Relaxed crystal structures

CdZn2S3 (Cmc21), relaxed in r2SCAN+rVV10:
{"group": "Cmc2_1", "cell": {"a": 11.719, "b": 6.771, "c": 6.372}, "sites": [["Cd", "4a", 0, 0.1736, 0], ["Zn", "8b", 0.1699, 0.3366, 0.4982], ["S", "4a", 0, 0.1882, 0.6021], ["S", "8b", 0.178, 0.3444, 0.1328]]}
